Relaxed surfaces of OV7Ta (I-4m2)

Miller indices refer to the conventional cell with roughly a = 5.9 Å, c = 6.5 Å. A slab's termination, or an adsorbate's site, needn't be the most stable one. Unless it was free, the lattice is the bulk crystal's, which may come from another functional.

A (101) slab (3 O, 3 Ta and 21 V atoms), relaxed in PBEsol with the first 9 atoms held:
27
Lattice="5.3057 0 0 1.9486 4.9349 0 0 0 26.9628" pbc="T T F"
V 4.986 1.641 11.825
V 3.357 4.035 11.825
Ta 6.01 4.088 11.857
V 2.211 1.504 12.049
V 0.606 0.412 13.852
V 4.061 2.763 14.044
V 3.137 0.276 14.077
V 1.408 2.816 14.077
O 6.714 4.567 15.138
Ta 2.559 1.741 7.492
V 5.252 1.722 7.676
V 6.197 4.216 7.668
V 3.53 4.253 7.676
V 4.499 3.06 9.484
V 0.725 0.493 9.662
V 3.371 0.544 9.667
V 1.744 2.935 9.667
O 3.357 2.284 10.774
V 4.784 1.382 16.219
Ta 2.134 1.452 16.219
V 3.043 3.942 16.219
V 5.581 3.797 16.456
V 0.243 0.165 18.147
V 2.932 0.236 18.397
V 1.296 2.64 18.397
V 3.959 2.693 18.363
O 2.665 1.813 19.413

A (001) slab (4 O, 4 Ta and 28 V atoms), relaxed in PBEsol with the first 18 atoms held:
36
Lattice="5.9685 0 0 0 5.9685 0 0 0 26.4367" pbc="T T F"
V 2.984 2.984 10.665
V 2.984 0 10.948
Ta 0 2.984 10.948
V 0 0 11.231
V 1.536 1.536 12.556
V 4.432 1.536 12.556
O 2.984 2.984 12.556
V 1.536 4.432 12.556
V 4.432 4.432 12.556
V 0 0 13.881
Ta 2.984 0 14.164
V 0 2.984 14.164
V 2.984 2.984 14.446
O 0 0 15.771
V 1.448 1.448 15.771
V 4.521 1.448 15.771
V 1.448 4.521 15.771
V 4.521 4.521 15.771
V 0 0 7.526
Ta 2.984 0 7.751
V 0 2.984 7.969
V 2.984 2.984 8.032
V 1.474 1.463 9.328
V 4.495 1.463 9.328
V 1.474 4.505 9.328
V 4.495 4.505 9.328
O 0 0 9.364
V 2.984 2.984 17.181
V 2.984 0 17.314
Ta 0 2.984 17.365
V 0 0 17.672
V 1.676 1.523 18.741
V 4.293 1.523 18.741
V 1.676 4.445 18.741
V 4.293 4.445 18.741
O 2.984 2.984 19.286

A (310) slab (6 O, 6 Ta and 42 V atoms), relaxed in PBEsol with the first 22 atoms held:
54
Lattice="6.4308 0 0 -3.2154 9.437 0 0 0 28.0002" pbc="T T F"
Ta 1.608 2.831 12.113
V 4.823 2.831 12.113
V 3.215 7.494 12.141
V 0 7.605 12.085
V 3.215 0.916 13.001
V 0 0.972 13.112
V -1.325 5.662 13.056
V 1.325 5.662 13.056
O 3.215 5.662 13.056
V 0 3.719 14.028
V 3.215 3.831 13.972
V -1.608 8.493 14
Ta 1.608 8.493 14
O 0 1.887 14.944
V 1.891 1.887 14.944
V 4.54 1.887 14.944
V 3.215 6.578 14.888
V 0 6.634 15
V 0 0.056 15.86
Ta -1.608 4.719 15.887
V 1.608 4.719 15.887
V 0 9.381 15.915
O 0.372 3.888 7.99
V 0.785 2.023 8.313
Ta 4.73 0.982 8.438
V 0.404 5.746 8.541
V -1.206 3.728 9.265
V 3.04 8.551 9.275
V 0.039 8.44 9.441
V 1.788 3.879 9.455
Ta -1.612 6.574 10.088
V 3.294 1.859 10.241
V -0.094 1.913 10.328
V 1.618 6.603 10.284
O 3.141 0.026 11.135
V 0.016 4.728 11.151
V 3.363 4.702 11.234
V -1.962 9.421 11.163
V 1.84 9.391 11.168
V 1.565 7.593 16.716
V 0.117 2.816 16.785
V 3.205 2.816 16.825
V -1.588 7.553 16.884
V 3.005 5.647 17.521
V 4.805 0.895 17.71
Ta 1.61 0.804 17.847
V 0.158 5.59 17.792
V 4.803 3.612 18.53
V 1.975 3.673 18.622
V 0.187 8.273 18.585
V -1.571 6.19 19.158
V 3.553 1.521 19.259
O 3.459 4.849 19.287
O 0.089 6.748 19.589

A (312) slab (7 O, 7 Ta and 49 V atoms), relaxed in PBEsol with the first 27 atoms held:
63
Lattice="5.3057 0 0 2.4888 13.2632 0 0 0 27.1801" pbc="T T F"
V 3.357 2.016 11.495
Ta 0.704 2.056 11.543
O 5.306 5.372 11.543
V 4.601 8.688 11.543
V 1.949 8.727 11.592
V 3.094 11.19 12.214
V 1.629 4.414 12.333
V 5.625 10.988 12.381
V 4.16 4.212 12.5
V 5.306 6.675 13.123
V 1.408 0.123 13.219
V 4.061 0.083 13.171
Ta 2.653 6.715 13.171
O 1.949 10.03 13.171
V 2.554 2.586 13.842
V 5.085 2.383 14.009
V 3.577 9.073 13.961
V 6.109 8.87 14.128
O 1.408 1.426 14.799
V 6.01 4.742 14.799
V 3.357 4.782 14.847
V 7.254 11.334 14.751
Ta 4.601 11.373 14.799
V 4.503 7.245 15.469
V 3.037 0.469 15.589
V 1.728 7.042 15.637
V 0.263 0.266 15.756
V 3.66 3.581 7.789
V 1.012 3.72 7.75
Ta 4.49 5.911 8.309
V 1.852 5.847 8.43
O 4.057 9.417 8.48
V 4.555 1.962 9.025
V 2.729 8.19 9.111
V 1.815 1.901 9.163
V 5.365 8.268 9.201
O 3.367 0.671 9.743
V 2.69 4.05 9.988
V 5.35 4.111 9.984
V 3.757 10.513 9.981
Ta 6.439 10.563 9.99
V 6.462 6.544 10.589
V 3.702 6.343 10.742
V 7.391 12.965 10.735
V 4.692 12.871 10.811
V 1.413 2.728 16.369
Ta 4.063 2.772 16.39
O 3.346 6.081 16.37
V 2.677 9.378 16.37
V 5.359 9.483 16.564
V 4.975 5.15 17.148
V 6.525 11.84 17.223
V 3.833 11.822 17.266
V 2.177 4.942 17.353
V 4.947 0.891 17.937
V 2.3 0.968 17.887
V 3.372 7.348 17.88
O 5.198 10.785 17.985
Ta 6.008 7.408 18.094
V 3.06 3.165 18.734
V 5.783 3.221 18.756
V 4.078 5.437 19.329
V 1.215 5.264 19.464
